Relaxed surfaces of Zr2Ge2SbTe (Pmma)

Miller indices refer to the conventional cell with roughly a = 5.4 Å, b = 5.4 Å, c = 8.8 Å. A slab's termination, or an adsorbate's site, needn't be the most stable one. Unless it was free, the lattice is the bulk crystal's, which may come from another functional.

A (001) slab (4 Ge, 2 Sb, 2 Te and 4 Zr atoms), relaxed in RPBE:
12
Lattice="5.5121 0 0 0 5.5185 0 0 0 21.6375" pbc="T T F"
Te 1.378 2.759 7.328
Sb 4.134 0 7.617
Zr 4.134 2.759 8.599
Zr 1.378 0 8.661
Ge 0 1.393 10.819
Ge 2.756 1.393 10.819
Ge 0 4.126 10.819
Ge 2.756 4.126 10.819
Zr 4.134 0 12.977
Zr 1.378 2.759 13.039
Sb 1.378 0 14.02
Te 4.134 2.759 14.309

A (001) slab with H added as an adsorbate (8 Ge, 1 H, 4 Sb, 4 Te and 8 Zr atoms), relaxed in RPBE with the first 16 atoms held:
25
Lattice="5.5121 5.5185 0 -5.5121 5.5185 0 0 0 21.6375" pbc="T T F"
Te 1.378 2.759 6.078
Te 1.378 8.278 6.078
Sb -1.378 5.519 6.367
Sb 4.134 5.519 6.367
Zr -1.378 2.759 7.349
Zr -1.378 8.278 7.349
Zr -4.134 5.519 7.411
Zr 1.378 5.519 7.411
Ge 0 1.393 9.569
Ge -2.756 4.126 9.569
Ge 0 4.126 9.569
Ge 2.756 4.126 9.569
Ge -2.756 6.911 9.569
Ge 0 6.911 9.569
Ge 2.756 6.911 9.569
Ge 0 9.644 9.569
Zr -1.357 5.518 11.729
Zr 4.113 5.518 11.729
Zr 1.378 2.783 11.768
Zr 1.378 8.255 11.769
Sb 1.378 5.518 12.842
Sb -4.134 5.522 12.883
Te -1.376 2.757 13.042
Te -1.38 8.275 13.042
H -4.134 5.529 14.607

A (001) slab with H added as an adsorbate (8 Ge, 1 H, 4 Sb, 4 Te and 8 Zr atoms), relaxed in RPBE with the first 16 atoms held:
25
Lattice="5.5121 5.5185 0 -5.5121 5.5185 0 0 0 21.6375" pbc="T T F"
Te 1.378 2.759 6.078
Te 1.378 8.278 6.078
Sb -1.378 5.519 6.367
Sb 4.134 5.519 6.367
Zr -1.378 2.759 7.349
Zr -1.378 8.278 7.349
Zr -4.134 5.519 7.411
Zr 1.378 5.519 7.411
Ge 0 1.393 9.569
Ge -2.756 4.126 9.569
Ge 0 4.126 9.569
Ge 2.756 4.126 9.569
Ge -2.756 6.911 9.569
Ge 0 6.911 9.569
Ge 2.756 6.911 9.569
Ge 0 9.644 9.569
H 0.632 0.743 11.554
Zr -1.396 5.517 11.721
Zr 4.165 5.506 11.731
Zr 1.395 2.724 11.786
Zr 1.38 8.295 11.775
Sb 1.381 5.514 12.705
Te -1.371 8.276 13.035
Te -1.384 2.767 13.065
Sb -4.087 5.481 13.156

A (001) slab with OH added as an adsorbate (8 Ge, 1 H, 1 O, 4 Sb, 4 Te and 8 Zr atoms), relaxed in RPBE with the first 16 atoms held:
26
Lattice="5.5121 5.5185 0 -5.5121 5.5185 0 0 0 21.6375" pbc="T T F"
Te 1.378 2.759 6.078
Te 1.378 8.278 6.078
Sb -1.378 5.519 6.367
Sb 4.134 5.519 6.367
Zr -1.378 2.759 7.349
Zr -1.378 8.278 7.349
Zr -4.134 5.519 7.411
Zr 1.378 5.519 7.411
Ge 0 1.393 9.569
Ge -2.756 4.126 9.569
Ge 0 4.126 9.569
Ge 2.756 4.126 9.569
Ge -2.756 6.911 9.569
Ge 0 6.911 9.569
Ge 2.756 6.911 9.569
Ge 0 9.644 9.569
Zr -1.342 5.519 11.731
Zr 4.099 5.519 11.734
Zr 1.378 2.803 11.769
Zr 1.378 8.234 11.769
Sb -4.136 5.519 12.785
Sb 1.377 5.519 12.895
Te -1.377 2.761 13.056
Te -1.377 8.276 13.056
O -4.289 5.519 14.823
H -3.401 5.519 15.22

A (001) slab with OH added as an adsorbate (8 Ge, 1 H, 1 O, 4 Sb, 4 Te and 8 Zr atoms), relaxed in RPBE with the first 16 atoms held:
26
Lattice="5.5121 5.5185 0 -5.5121 5.5185 0 0 0 21.6375" pbc="T T F"
Te 1.378 2.759 6.078
Te 1.378 8.278 6.078
Sb -1.378 5.519 6.367
Sb 4.134 5.519 6.367
Zr -1.378 2.759 7.349
Zr -1.378 8.278 7.349
Zr -4.134 5.519 7.411
Zr 1.378 5.519 7.411
Ge 0 1.393 9.569
Ge -2.756 4.126 9.569
Ge 0 4.126 9.569
Ge 2.756 4.126 9.569
Ge -2.756 6.911 9.569
Ge 0 6.911 9.569
Ge 2.756 6.911 9.569
Ge 0 9.644 9.569
Zr -1.328 5.537 11.708
Zr 4.089 5.523 11.71
Zr 1.383 2.891 11.784
Zr 1.372 8.294 11.847
Sb -4.133 5.547 12.607
Sb 1.379 5.55 12.923
Te -1.32 2.789 13.033
Te -1.436 8.308 13.034
O 1.283 9.468 14.074
H -3.371 3.862 14.534
